Relaxed structures from a DFT study of the reaction H2O* → OH* + H* on Al/Ni-terminated NiAl(110) precovered with 10.7 O per nm²

They can include metastable forms and reference structures, such as a clean host or a free molecule. Learned potentials proposed many of the starting structures, and made any amorphous part.

A slab (Al32Ni32O10), relaxed in rev-vdW-DF2 with the first 32 atoms held:
74
Lattice="9.9787 0 0 -3.3262 9.408 0 0 0 22.5" pbc="T T F"
Ni 0 0 6
Al 2.495 0 6
Ni 4.989 0 6
Al 7.484 0 6
Al -0.832 2.352 6
Ni 1.663 2.352 6
Al 4.158 2.352 6
Ni 6.652 2.352 6
Ni -1.663 4.704 6
Al 0.832 4.704 6
Ni 3.326 4.704 6
Al 5.821 4.704 6
Al -2.495 7.056 6
Ni 0 7.056 6
Al 2.495 7.056 6
Ni 4.989 7.056 6
Al 0.832 1.176 8.037
Ni 3.326 1.176 8.037
Al 5.821 1.176 8.037
Ni 8.316 1.176 8.037
Ni 0 3.528 8.037
Al 2.495 3.528 8.037
Ni 4.989 3.528 8.037
Al 7.484 3.528 8.037
Al -0.832 5.88 8.037
Ni 1.663 5.88 8.037
Al 4.158 5.88 8.037
Ni 6.653 5.88 8.037
Ni -1.663 8.232 8.037
Al 0.832 8.232 8.037
Ni 3.326 8.232 8.037
Al 5.821 8.232 8.037
Al 7.522 0.053 9.932
Al 0.798 4.656 9.93
Al 4.178 2.335 10.049
Al -0.83 2.354 9.984
Al 5.798 4.72 10.048
Al 7.462 7.069 10.049
Al -0.809 9.391 10.048
Ni 1.717 2.315 10.095
Ni 6.631 2.407 10.117
Ni 3.343 4.695 10.124
Ni 8.263 4.743 10.094
Ni 4.971 7.035 10.128
Ni -0.015 7.069 10.124
Al 2.493 7.054 10.096
Ni -3.268 9.406 10.116
Ni 1.649 9.384 10.128
Ni 8.361 1.244 11.837
Ni -0.026 3.496 11.85
Ni 1.431 5.555 11.846
Ni 3.516 8.503 11.809
Ni 3.43 1.096 11.912
Ni 4.99 3.519 11.909
Ni 6.539 5.954 11.913
Ni -1.675 8.231 11.909
Al 0.776 1.196 12.449
Al 7.518 3.485 12.449
Al 2.413 3.503 12.499
Al -0.831 5.797 12.499
Al 1.027 8.07 12.649
Al 3.938 6.012 12.65
O 2.466 7.018 12.927
Al 6.098 1.03 13.224
O 2.192 1.925 13.226
O 3.756 4.367 13.235
O 7.733 5.062 13.227
O -0.463 7.352 13.236
Al 5.588 8.447 13.23
O 4.572 0.243 13.386
O 6.186 2.742 13.355
O 5.355 6.746 13.389
O -2.806 9.101 13.355
O 7.564 0.117 13.61
